Relaxed structures: P31c Si3N4(10-10) on Fm-3m AgCl(100)

2 cells of Si3N4(10-10) on 6 of AgCl(100), with [1-210] along [011]; the film is strained by +4.0% and +0.5% in the plane and −1.2% along its normal. The learned potential PET-MAD placed the film on the substrate, for up to three pairs of terminations. DFT then relaxed up to 6 Å on each side of the interface, with the rest of the substrate held and the rest of the film rigid, and the same atoms of each slab alone.

The interface (48 Ag, 48 Cl, 96 N and 72 Si atoms), relaxed in r2SCAN+rVV10:
264
Lattice="7.7811 0 0 0 11.6717 0 0 0 53.76" pbc="T T F"
Cl 0.009 0.025 6.501
Cl 3.9 0.025 6.501
Cl 0.009 3.916 6.501
Cl 3.9 3.916 6.501
Cl 0.009 7.806 6.501
Cl 3.9 7.806 6.501
Ag 1.954 1.965 6.711
Ag 5.845 1.965 6.711
Ag 1.954 5.856 6.711
Ag 5.845 5.856 6.711
Ag 1.954 9.746 6.711
Ag 5.845 9.746 6.711
Ag 0.022 0.02 9.28
Ag 3.913 0.02 9.28
Ag 0.022 3.911 9.28
Ag 3.913 3.911 9.28
Ag 0.022 7.801 9.28
Ag 3.913 7.801 9.28
Cl 1.968 1.969 9.409
Cl 5.858 1.969 9.409
Cl 1.968 5.86 9.409
Cl 5.858 5.86 9.409
Cl 1.968 9.75 9.409
Cl 5.858 9.75 9.409
Cl 0 0 12.129
Cl 3.891 0 12.129
Ag 1.945 1.945 12.129
Ag 5.836 1.945 12.129
Cl 0 3.891 12.129
Cl 3.891 3.891 12.129
Ag 1.945 5.836 12.129
Ag 5.836 5.836 12.129
Cl 0 7.781 12.129
Cl 3.891 7.781 12.129
Ag 1.945 9.726 12.129
Ag 5.836 9.726 12.129
Ag 0 0 14.88
Ag 3.891 0 14.88
Cl 1.945 1.945 14.88
Cl 5.836 1.945 14.88
Ag 0 3.891 14.88
Ag 3.891 3.891 14.88
Cl 1.945 5.836 14.88
Cl 5.836 5.836 14.88
Ag 0 7.781 14.88
Ag 3.891 7.781 14.88
Cl 1.945 9.726 14.88
Cl 5.836 9.726 14.88
Cl 0 0 17.631
Cl 3.891 0 17.631
Ag 1.945 1.945 17.631
Ag 5.836 1.945 17.631
Cl 0 3.891 17.631
Cl 3.891 3.891 17.631
Ag 1.945 5.836 17.631
Ag 5.836 5.836 17.631
Cl 0 7.781 17.631
Cl 3.891 7.781 17.631
Ag 1.945 9.726 17.631
Ag 5.836 9.726 17.631
Ag 0 0 20.382
Ag 3.891 0 20.382
Cl 1.945 1.945 20.382
Cl 5.836 1.945 20.382
Ag 0 3.891 20.382
Ag 3.891 3.891 20.382
Cl 1.945 5.836 20.382
Cl 5.836 5.836 20.382
Ag 0 7.781 20.382
Ag 3.891 7.781 20.382
Cl 1.945 9.726 20.382
Cl 5.836 9.726 20.382
Cl 0.012 0.118 23.026
Ag 1.968 5.644 22.96
Cl 0.02 7.836 23.003
Cl 7.611 3.875 23.131
Ag 5.852 9.784 23.131
Cl 3.908 11.61 23.15
Ag 5.8 1.878 23.163
Cl 3.874 3.749 23.214
Ag 5.884 5.771 23.18
Ag 1.883 9.794 23.245
Ag 1.942 1.948 23.3
Cl 4.08 7.597 23.396
Cl 1.472 6.183 25.43
Ag 6.767 7.33 25.723
Cl 6.615 9.783 25.731
Cl 1.298 1.592 25.945
Cl 2.181 9.518 25.858
Ag 3.919 7.412 26.086
Cl 4.802 1.444 26.382
Cl 6.208 4.928 26.418
Ag 4.323 10.4 26.626
Ag 0.755 11.347 27.315
Ag 2.116 5.42 27.511
Ag 0.871 2.896 27.92
Si 4.778 1.818 28.413
Si 4.661 7.646 28.415
Si 6.232 4.795 28.559
N 5.143 3.471 28.794
N 5.03 9.358 28.833
N 0.031 10.229 28.984
N 0.025 4.477 29.076
N 5.607 6.353 29.116
N 5.587 0.524 29.182
N 3.187 1.988 29.166
N 3.117 7.81 29.258
Si 6.223 10.541 29.309
N 2.794 4.988 29.413
N 2.58 10.775 29.594
Si 3.67 3.61 29.736
Si 3.552 9.405 29.807
Si 2.753 0.697 30.256
Si 2.721 6.445 30.276
Si 0.961 10.584 30.358
Si 0.396 4.807 30.734
Si 5.608 0.676 30.938
Si 5.652 6.446 30.897
N 1.155 0.635 30.954
N 1.139 6.413 31.022
N 6.298 10.75 31.117
N 6.464 2.088 31.434
N 4.033 3.571 31.429
N 6.509 4.993 31.364
N 4.022 6.461 31.448
N 6.46 7.908 31.388
N 3.989 0.706 31.465
N 4.006 9.342 31.465
N 1.173 3.461 31.621
N 1.223 9.275 31.568
Si 0.364 1.888 31.878
Si 0.359 7.75 31.864
Si 5.649 9.369 31.945
Si 5.674 3.575 31.962
Si 2.692 3.573 32.513
Si 2.69 9.385 32.542
Si 3.652 0.662 33.125
Si 3.668 6.485 33.111
N 2.756 2.106 33.498
N 2.783 5.013 33.497
N 2.764 7.924 33.51
N 2.777 10.848 33.498
N 0.12 1.593 33.586
N 0.12 7.463 33.577
N 5.717 3.472 33.7
N 5.736 9.321 33.683
N 5.174 0.555 33.996
N 5.174 6.39 33.996
Si 6.304 1.891 34.243
Si 6.304 7.727 34.243
Si 1.474 1.891 34.643
Si 1.474 7.727 34.643
Si 5.367 4.809 34.783
Si 5.367 10.645 34.783
Si 2.414 4.81 35.182
Si 2.414 10.646 35.182
N 1.281 3.475 35.425
N 1.281 9.311 35.425
N 1.818 0.55 35.73
N 1.818 6.386 35.73
N 4.006 4.498 35.816
N 4.006 10.334 35.816
N 6.689 2.096 35.931
N 6.654 5.011 35.945
N 6.689 7.932 35.931
N 6.654 10.846 35.945
Si 7.567 3.574 36.333
Si 7.567 9.409 36.333
Si 6.582 0.654 36.905
Si 6.582 6.489 36.905
Si 1.759 0.663 37.47
Si 4.234 4.821 37.505
Si 1.759 6.499 37.47
Si 4.234 10.656 37.505
N 5.03 0.559 37.719
N 5.03 6.395 37.719
N 0.122 0.66 38.024
N 2.568 2.102 38.039
N 0.118 3.58 38.025
N 2.566 5.019 38.01
N 0.122 6.496 38.024
N 2.568 7.938 38.039
N 0.118 9.415 38.025
N 2.566 10.854 38.01
N 5.029 3.477 38.329
N 5.029 9.313 38.329
Si 4.235 1.902 38.541
Si 4.235 7.738 38.541
Si 1.755 3.581 38.577
Si 1.755 9.417 38.577
Si 6.58 3.573 39.145
Si 6.58 9.409 39.145
Si 7.567 0.658 39.715
Si 7.567 6.494 39.715
N 6.65 2.094 40.104
N 6.687 5.018 40.115
N 6.65 7.93 40.104
N 6.687 10.854 40.115
N 4.005 1.581 40.23
N 4.005 7.417 40.23
N 1.816 3.466 40.317
N 1.816 9.302 40.317
N 1.284 0.555 40.619
N 1.284 6.39 40.619
Si 2.413 1.891 40.866
Si 2.413 7.727 40.866
Si 5.365 1.891 41.265
Si 5.365 7.727 41.265
Si 1.477 4.809 41.405
Si 1.477 10.645 41.405
Si 6.304 4.81 41.804
Si 6.304 10.646 41.804
N 5.171 3.475 42.048
N 5.171 9.311 42.048
N 5.709 0.55 42.353
N 0.116 4.498 42.439
N 5.709 6.386 42.353
N 0.116 10.334 42.439
N 2.775 2.087 42.548
N 2.766 5.013 42.516
N 2.775 7.923 42.548
N 2.766 10.849 42.516
Si 3.646 3.571 42.907
Si 3.646 9.407 42.907
Si 2.679 0.625 43.502
Si 2.679 6.461 43.502
Si 5.632 0.613 44.075
Si 5.632 6.449 44.075
Si 0.369 4.791 44.175
Si 0.369 10.627 44.175
N 1.226 0.493 44.465
N 1.226 6.329 44.465
N 3.997 0.584 44.583
N 3.976 3.603 44.57
N 6.446 4.972 44.596
N 3.997 6.42 44.583
N 3.976 9.439 44.57
N 6.446 10.808 44.596
N 6.286 1.981 44.889
N 6.286 7.817 44.889
Si 5.61 3.534 45.024
Si 5.61 9.37 45.024
N 1.129 3.506 45.079
N 1.129 9.342 45.079
Si 0.979 1.768 45.747
Si 0.979 7.604 45.747
Si 2.711 3.582 45.754
Si 2.711 9.418 45.754
Si 3.558 0.702 46.24
Si 3.558 6.538 46.24
N 2.596 2.03 46.463
N 2.596 7.865 46.463
Si 6.331 1.754 46.707
Si 6.331 7.589 46.707
N 3.186 4.888 46.827
N 3.186 10.723 46.827
N 5.64 3.423 46.852
N 5.64 9.259 46.852
N 0.06 1.349 47.056
N 0.06 7.185 47.056
N 5.085 0.622 47.164
N 5.085 6.457 47.164
Si 4.823 4.793 47.257
Si 4.823 10.629 47.257

The strained slab of P31c Si3N4(10-10) alone (96 N and 72 Si atoms), relaxed in r2SCAN+rVV10:
168
Lattice="7.7811 0 0 0 11.6717 0 0 0 32" pbc="T T F"
Si 4.842 1.879 6.725
Si 4.842 7.715 6.725
N 5.106 3.541 6.849
N 5.106 9.377 6.849
N 0.076 4.285 6.948
N 0.076 10.121 6.948
N 5.651 0.51 7.156
N 3.206 1.974 7.182
N 5.651 6.346 7.156
N 3.206 7.81 7.182
Si 6.341 4.685 7.308
Si 6.341 10.521 7.308
N 2.614 4.949 7.552
N 2.614 10.785 7.552
Si 3.58 3.617 7.769
Si 3.58 9.453 7.769
Si 2.728 0.672 8.251
Si 0.995 4.696 8.261
Si 2.729 6.508 8.251
Si 0.995 10.532 8.261
N 1.143 0.597 8.926
N 1.143 6.433 8.925
Si 5.614 0.632 8.976
Si 5.614 6.468 8.976
N 6.29 4.905 9.119
N 6.29 10.741 9.119
N 3.983 0.685 9.45
N 6.452 2.064 9.414
N 4.007 3.502 9.435
N 3.983 6.52 9.45
N 6.452 7.9 9.415
N 4.008 9.338 9.435
N 1.243 3.414 9.529
N 1.243 9.249 9.529
Si 0.375 1.886 9.819
Si 0.375 7.721 9.819
Si 5.642 3.535 9.942
Si 5.643 9.37 9.942
Si 2.686 3.54 10.513
Si 2.686 9.376 10.512
Si 3.646 0.648 11.111
Si 3.646 6.484 11.111
N 0.124 1.613 11.547
N 2.771 2.092 11.508
N 2.777 5 11.478
N 0.124 7.449 11.547
N 2.771 7.928 11.508
N 2.777 10.836 11.478
N 5.73 3.478 11.672
N 5.73 9.314 11.672
N 5.174 0.547 11.974
N 5.174 6.383 11.974
Si 6.304 1.884 12.221
Si 6.304 7.72 12.221
Si 1.475 1.884 12.621
Si 1.475 7.72 12.621
Si 5.368 4.802 12.761
Si 5.368 10.638 12.761
Si 2.414 4.803 13.16
Si 2.414 10.639 13.16
N 1.281 3.468 13.403
N 1.281 9.304 13.403
N 1.818 0.543 13.708
N 1.818 6.379 13.708
N 4.007 4.491 13.794
N 4.007 10.327 13.794
N 6.69 2.089 13.909
N 6.654 5.003 13.923
N 6.69 7.925 13.909
N 6.654 10.839 13.923
Si 7.567 3.566 14.311
Si 7.567 9.402 14.311
Si 6.583 0.646 14.883
Si 6.583 6.482 14.883
Si 1.759 0.656 15.448
Si 1.759 6.492 15.448
Si 4.234 4.813 15.483
Si 4.234 10.649 15.483
N 5.03 0.552 15.697
N 5.03 6.388 15.697
N 0.122 0.653 16.002
N 2.568 2.095 16.017
N 0.118 3.572 16.003
N 2.567 5.011 15.988
N 0.122 6.489 16.002
N 2.568 7.931 16.017
N 0.118 9.408 16.003
N 2.567 10.847 15.988
N 5.029 3.47 16.307
N 5.029 9.306 16.307
Si 4.235 1.895 16.519
Si 4.235 7.731 16.519
Si 1.755 3.574 16.555
Si 1.755 9.41 16.555
Si 6.58 3.566 17.123
Si 6.58 9.402 17.123
Si 7.567 0.651 17.693
Si 7.567 6.486 17.693
N 6.651 2.087 18.082
N 6.687 5.011 18.093
N 6.651 7.923 18.082
N 6.687 10.847 18.093
N 4.005 1.574 18.207
N 4.005 7.41 18.207
N 1.817 3.459 18.295
N 1.817 9.295 18.295
N 1.284 0.547 18.597
N 1.284 6.383 18.597
Si 2.414 1.884 18.844
Si 2.414 7.72 18.844
Si 5.365 1.884 19.243
Si 5.365 7.72 19.243
Si 1.477 4.802 19.383
Si 1.477 10.638 19.383
Si 6.304 4.803 19.782
Si 6.304 10.639 19.782
N 5.172 3.468 20.026
N 5.172 9.304 20.026
N 5.709 0.543 20.331
N 5.709 6.379 20.331
N 0.116 4.491 20.417
N 0.116 10.327 20.417
N 2.775 2.08 20.526
N 2.767 5.006 20.494
N 2.775 7.915 20.526
N 2.767 10.842 20.494
Si 3.646 3.564 20.885
Si 3.646 9.4 20.885
Si 2.68 0.618 21.48
Si 2.68 6.454 21.48
Si 5.633 0.606 22.053
Si 5.633 6.442 22.053
Si 0.37 4.784 22.153
Si 0.37 10.62 22.153
N 1.227 0.486 22.443
N 1.227 6.322 22.443
N 3.977 3.596 22.548
N 3.977 9.431 22.548
N 3.997 0.577 22.56
N 6.447 4.965 22.573
N 3.997 6.413 22.56
N 6.447 10.8 22.573
N 6.286 1.974 22.867
N 6.286 7.809 22.867
Si 5.611 3.526 23.002
Si 5.611 9.362 23.002
N 1.129 3.499 23.057
N 1.129 9.335 23.057
Si 0.979 1.761 23.725
Si 2.711 3.575 23.732
Si 0.979 7.597 23.725
Si 2.711 9.411 23.732
Si 3.558 0.695 24.218
Si 3.558 6.531 24.218
N 2.596 2.022 24.441
N 2.596 7.858 24.441
Si 6.331 1.746 24.685
Si 6.331 7.582 24.685
N 5.64 3.416 24.83
N 3.186 4.88 24.805
N 5.64 9.252 24.83
N 3.186 10.716 24.805
N 0.06 1.342 25.034
N 0.06 7.178 25.034
N 5.085 0.614 25.142
N 5.085 6.45 25.142
Si 4.823 4.786 25.235
Si 4.823 10.622 25.235

The interface (48 Ag, 48 Cl, 96 N and 72 Si atoms), relaxed in r2SCAN+rVV10:
264
Lattice="7.7811 0 0 0 11.6717 0 0 0 56" pbc="T T F"
Cl 0.009 0.025 7.171
Cl 3.9 0.025 7.171
Cl 0.009 3.916 7.171
Cl 3.9 3.916 7.171
Cl 0.009 7.806 7.171
Cl 3.9 7.806 7.171
Ag 1.954 1.965 7.381
Ag 5.845 1.965 7.381
Ag 1.954 5.856 7.381
Ag 5.845 5.856 7.381
Ag 1.954 9.746 7.381
Ag 5.845 9.746 7.381
Ag 0.022 0.02 9.95
Ag 3.913 0.02 9.95
Ag 0.022 3.911 9.95
Ag 3.913 3.911 9.95
Ag 0.022 7.801 9.95
Ag 3.913 7.801 9.95
Cl 1.968 1.969 10.079
Cl 5.858 1.969 10.079
Cl 1.968 5.86 10.079
Cl 5.858 5.86 10.079
Cl 1.968 9.75 10.079
Cl 5.858 9.75 10.079
Cl 0 0 12.799
Cl 3.891 0 12.799
Ag 1.945 1.945 12.799
Ag 5.836 1.945 12.799
Cl 0 3.891 12.799
Cl 3.891 3.891 12.799
Ag 1.945 5.836 12.799
Ag 5.836 5.836 12.799
Cl 0 7.781 12.799
Cl 3.891 7.781 12.799
Ag 1.945 9.726 12.799
Ag 5.836 9.726 12.799
Ag 0 0 15.55
Ag 3.891 0 15.55
Cl 1.945 1.945 15.55
Cl 5.836 1.945 15.55
Ag 0 3.891 15.55
Ag 3.891 3.891 15.55
Cl 1.945 5.836 15.55
Cl 5.836 5.836 15.55
Ag 0 7.781 15.55
Ag 3.891 7.781 15.55
Cl 1.945 9.726 15.55
Cl 5.836 9.726 15.55
Cl 0 0 18.301
Cl 3.891 0 18.301
Ag 1.945 1.945 18.301
Ag 5.836 1.945 18.301
Cl 0 3.891 18.301
Cl 3.891 3.891 18.301
Ag 1.945 5.836 18.301
Ag 5.836 5.836 18.301
Cl 0 7.781 18.301
Cl 3.891 7.781 18.301
Ag 1.945 9.726 18.301
Ag 5.836 9.726 18.301
Ag 0 0 21.052
Ag 3.891 0 21.052
Cl 1.945 1.945 21.052
Cl 5.836 1.945 21.052
Ag 0 3.891 21.052
Ag 3.891 3.891 21.052
Cl 1.945 5.836 21.052
Cl 5.836 5.836 21.052
Ag 0 7.781 21.052
Ag 3.891 7.781 21.052
Cl 1.945 9.726 21.052
Cl 5.836 9.726 21.052
Cl 3.705 7.783 23.605
Ag 5.787 9.892 23.566
Cl 7.72 7.804 23.677
Ag 1.806 9.854 23.654
Ag 5.691 6.013 23.808
Cl 3.762 0.158 23.927
Ag 1.859 1.863 23.938
Ag 5.721 2.163 23.899
Ag 1.873 5.941 23.879
Cl 0.184 3.865 24.009
Cl 3.856 3.841 24.145
Cl 7.439 0.329 24.207
Cl 5.479 9.209 25.975
Cl 1.554 9.927 26.176
Cl 6.092 5.718 26.344
Ag 0.521 3.934 26.521
Cl 2.252 6.183 26.576
Ag 3.989 4.046 26.722
Ag 7.743 7.688 26.724
Ag 3.876 10.989 26.903
Ag 7.128 11.062 26.89
Ag 3.767 7.907 27.396
Cl 2.234 1.012 28.058
Cl 6.149 1.383 28.564
N 0.924 3.584 28.671
N 3.72 3.657 28.86
N 0.764 8.334 28.854
N 6.195 9.951 28.878
N 3.442 9.52 29.044
Si 2.346 2.788 29.23
N 6.224 5.156 29.427
Si 2.288 8.435 29.494
Si 7.551 9.421 29.553
Si 7.655 4.31 29.657
Si 4.892 9.733 29.901
Si 4.833 4.085 30.002
Si 5.79 1.054 30.61
Si 5.78 6.537 30.622
N 2.226 2.199 30.923
N 5.008 8.147 30.878
N 4.893 11.229 30.929
N 4.994 2.541 31.039
N 4.555 5.402 31.112
N 2.247 7.771 31.072
N 0.062 9.6 31.24
N 0.005 3.825 31.289
N 7.343 0.881 31.416
N 7.312 6.653 31.504
Si 0.67 2.247 31.699
Si 0.648 8.006 31.769
Si 3.596 2.301 32.06
Si 3.677 8.036 32.06
Si 7.474 10.987 32.268
Si 7.455 5.127 32.382
Si 4.5 11.025 32.618
Si 4.422 5.152 32.768
N 3.419 9.636 32.862
N 3.368 3.788 33.002
N 3.865 0.917 33.184
N 6.055 4.862 33.335
N 3.89 6.758 33.257
N 6.093 10.74 33.294
N 1.027 2.395 33.397
N 1.034 8.244 33.437
N 0.978 11.164 33.437
N 0.956 5.322 33.507
Si 1.874 3.875 33.848
Si 1.921 9.729 33.805
Si 0.902 0.974 34.394
Si 0.902 6.824 34.424
Si 3.853 1.014 34.968
Si 6.329 5.172 35.003
Si 3.853 6.85 34.968
Si 6.329 11.008 35.003
N 7.125 0.91 35.217
N 7.125 6.746 35.217
N 2.217 1.011 35.522
N 4.662 2.453 35.537
N 2.213 3.931 35.523
N 4.661 5.37 35.508
N 2.217 6.847 35.522
N 4.662 8.289 35.537
N 2.213 9.767 35.523
N 4.661 11.206 35.508
N 7.123 3.828 35.827
N 7.123 9.664 35.827
Si 6.329 2.253 36.039
Si 6.329 8.089 36.039
Si 3.85 3.932 36.075
Si 3.85 9.768 36.075
Si 0.893 3.925 36.643
Si 0.893 9.76 36.643
Si 1.881 1.009 37.213
Si 1.881 6.845 37.213
N 0.964 2.445 37.601
N 1 5.369 37.613
N 0.964 8.281 37.601
N 1 11.205 37.613
N 6.099 1.932 37.727
N 6.099 7.768 37.727
N 3.911 3.817 37.815
N 3.911 9.653 37.815
N 3.378 0.906 38.117
N 3.378 6.742 38.117
Si 4.508 2.243 38.364
Si 4.508 8.078 38.364
Si 7.46 2.242 38.763
Si 7.46 8.078 38.763
Si 3.572 5.16 38.903
Si 3.572 10.996 38.903
Si 0.618 5.161 39.302
Si 0.618 10.997 39.302
N 7.266 3.827 39.546
N 7.266 9.662 39.546
N 0.022 0.901 39.851
N 2.211 4.849 39.937
N 0.022 6.737 39.851
N 2.211 10.685 39.937
N 4.894 2.448 40.052
N 4.858 5.362 40.066
N 4.894 8.283 40.052
N 4.858 11.197 40.066
Si 5.771 3.925 40.453
Si 5.771 9.761 40.453
Si 4.787 1.005 41.025
Si 4.787 6.841 41.025
Si 7.744 1.014 41.591
Si 2.438 5.172 41.626
Si 7.744 6.85 41.591
Si 2.438 11.008 41.626
N 3.234 0.91 41.839
N 3.234 6.746 41.839
N 6.107 1.011 42.144
N 6.103 3.931 42.146
N 0.771 5.37 42.13
N 6.107 6.847 42.144
N 6.103 9.767 42.146
N 0.771 11.206 42.13
N 0.772 2.453 42.159
N 0.772 8.289 42.159
N 3.233 3.828 42.449
N 3.233 9.664 42.449
Si 2.439 2.253 42.662
Si 7.74 3.932 42.698
Si 2.439 8.089 42.662
Si 7.74 9.768 42.698
Si 4.784 3.925 43.266
Si 4.784 9.76 43.266
Si 5.772 0.998 43.825
Si 5.772 6.834 43.825
N 4.851 2.429 44.21
N 4.907 5.352 44.241
N 4.851 8.265 44.21
N 4.907 11.188 44.241
N 2.189 1.952 44.352
N 0.008 3.844 44.445
N 2.189 7.788 44.352
N 0.008 9.68 44.445
N 7.262 0.91 44.729
N 7.262 6.746 44.729
Si 0.578 2.245 44.97
Si 0.578 8.081 44.97
Si 3.581 2.188 45.366
Si 3.581 8.024 45.366
Si 7.478 5.203 45.567
Si 7.478 11.039 45.567
Si 4.555 5.16 45.931
Si 4.555 10.996 45.931
N 3.427 3.795 46.173
N 3.427 9.63 46.173
N 3.926 0.88 46.435
N 3.926 6.716 46.435
N 0.938 2.525 46.637
N 6.125 4.905 46.609
N 1.076 5.435 46.642
N 0.938 8.361 46.637
N 6.125 10.741 46.609
N 1.076 11.271 46.642
Si 1.835 3.957 46.687
Si 1.835 9.793 46.687
Si 0.94 1.16 47.82
Si 0.94 6.996 47.82
Si 3.627 0.786 48.183
Si 6.127 5.709 48.163
Si 3.627 6.622 48.183
Si 6.127 11.545 48.163
N 7.257 0.945 48.523
N 7.257 6.781 48.523
N 2.277 1.437 48.745
N 2.277 7.273 48.745
N 4.639 5.535 48.834
N 4.639 11.371 48.834

The strained slab of P31c Si3N4(10-10) alone (96 N and 72 Si atoms), relaxed in r2SCAN+rVV10:
168
Lattice="7.7811 0 0 0 11.6717 0 0 0 33.6" pbc="T T F"
N 0.796 3.323 6.736
N 3.635 3.713 6.924
N 0.732 8.357 6.859
N 6.133 10.068 6.886
N 3.313 9.671 7.185
Si 2.268 3.034 7.438
N 6.207 5.132 7.388
Si 7.477 9.437 7.485
Si 7.592 4.222 7.641
Si 2.205 8.576 7.552
Si 4.82 9.76 7.844
Si 4.81 4.135 7.979
Si 5.772 6.56 8.627
N 4.978 8.133 8.861
Si 5.723 1.006 8.958
N 2.199 2.159 8.962
N 4.987 2.516 9.025
N 4.861 11.226 9.012
N 4.582 5.395 9.136
N 2.211 7.76 9.085
N 0.015 9.588 9.231
N 7.755 3.828 9.313
N 7.338 0.87 9.449
N 7.288 6.647 9.522
Si 0.638 2.262 9.737
Si 0.621 8.01 9.758
Si 3.65 8.015 10.039
Si 3.568 2.285 10.089
Si 7.469 10.915 10.29
Si 7.433 5.138 10.399
Si 4.468 10.969 10.679
Si 4.418 5.154 10.787
N 3.398 9.602 10.904
N 3.354 3.778 11.004
N 3.865 0.907 11.209
N 3.871 6.748 11.274
N 6.081 10.725 11.327
N 1.011 2.389 11.425
N 6.042 4.848 11.361
N 0.996 8.239 11.45
N 0.94 5.317 11.526
N 0.966 11.149 11.457
Si 1.9 9.7 11.829
Si 1.859 3.876 11.871
Si 0.887 0.958 12.417
Si 0.887 6.824 12.44
Si 3.84 1.007 12.991
Si 6.315 5.164 13.026
Si 3.84 6.843 12.991
Si 6.315 11 13.026
N 7.111 0.903 13.239
N 7.111 6.739 13.239
N 2.203 1.004 13.544
N 2.199 3.923 13.546
N 4.648 5.362 13.53
N 2.203 6.84 13.544
N 2.199 9.759 13.546
N 4.648 11.198 13.53
N 4.649 2.446 13.559
N 4.649 8.282 13.559
N 7.11 3.821 13.849
N 7.11 9.657 13.849
Si 6.316 2.246 14.062
Si 3.836 3.925 14.098
Si 6.316 8.082 14.062
Si 3.836 9.761 14.098
Si 0.88 3.917 14.666
Si 0.88 9.753 14.666
Si 1.867 1.002 15.235
Si 1.867 6.838 15.235
N 0.951 2.438 15.624
N 0.987 5.362 15.636
N 0.951 8.274 15.624
N 0.987 11.198 15.636
N 6.086 1.925 15.75
N 6.086 7.761 15.75
N 3.897 3.81 15.838
N 3.897 9.646 15.838
N 3.365 0.898 16.14
N 3.365 6.734 16.14
Si 4.495 2.235 16.386
Si 4.495 8.071 16.386
Si 7.446 2.235 16.786
Si 7.446 8.071 16.786
Si 3.558 5.153 16.926
Si 3.558 10.989 16.926
Si 0.604 5.154 17.325
Si 0.604 10.99 17.325
N 7.253 3.819 17.569
N 7.253 9.655 17.569
N 0.009 0.894 17.873
N 0.009 6.73 17.873
N 2.197 4.842 17.96
N 2.197 10.678 17.96
N 4.88 2.44 18.075
N 4.844 5.354 18.088
N 4.88 8.276 18.075
N 4.844 11.19 18.088
Si 5.758 3.917 18.476
Si 5.758 9.753 18.476
Si 4.773 0.997 19.048
Si 4.773 6.833 19.048
Si 7.73 1.007 19.613
Si 2.424 5.164 19.648
Si 7.73 6.843 19.613
Si 2.424 11 19.648
N 3.221 0.903 19.862
N 3.221 6.739 19.862
N 6.094 1.004 20.167
N 0.758 2.446 20.182
N 6.09 3.923 20.169
N 0.757 5.362 20.153
N 6.094 6.84 20.167
N 0.758 8.282 20.182
N 6.09 9.759 20.169
N 0.757 11.198 20.153
N 3.219 3.821 20.472
N 3.219 9.657 20.472
Si 2.425 2.246 20.684
Si 7.727 3.925 20.72
Si 2.425 8.082 20.684
Si 7.727 9.761 20.72
Si 4.77 3.917 21.289
Si 4.77 9.753 21.289
Si 5.759 0.99 21.848
Si 5.759 6.826 21.848
N 4.837 2.422 22.233
N 4.837 8.258 22.233
N 4.893 5.344 22.264
N 4.893 11.18 22.264
N 2.175 1.945 22.375
N 2.175 7.781 22.375
N 7.776 3.836 22.468
N 7.776 9.672 22.468
N 7.248 0.902 22.752
N 7.248 6.738 22.752
Si 0.564 2.238 22.993
Si 0.564 8.074 22.993
Si 3.567 2.181 23.388
Si 3.567 8.017 23.388
Si 7.465 5.196 23.59
Si 7.465 11.032 23.59
Si 4.541 5.152 23.954
Si 4.541 10.988 23.954
N 3.414 3.787 24.196
N 3.414 9.623 24.196
N 3.913 0.873 24.458
N 3.913 6.709 24.458
N 6.111 4.898 24.632
N 6.111 10.734 24.632
N 0.925 2.518 24.66
Si 1.821 3.95 24.71
N 1.063 5.428 24.665
N 0.925 8.354 24.66
Si 1.821 9.786 24.71
N 1.063 11.264 24.665
Si 0.926 1.153 25.842
Si 0.926 6.988 25.842
Si 3.613 0.778 26.206
Si 6.114 5.702 26.186
Si 3.613 6.614 26.206
Si 6.114 11.538 26.186
N 7.243 0.937 26.546
N 7.243 6.773 26.546
N 2.263 1.43 26.768
N 2.263 7.266 26.768
N 4.626 5.528 26.857
N 4.626 11.363 26.857
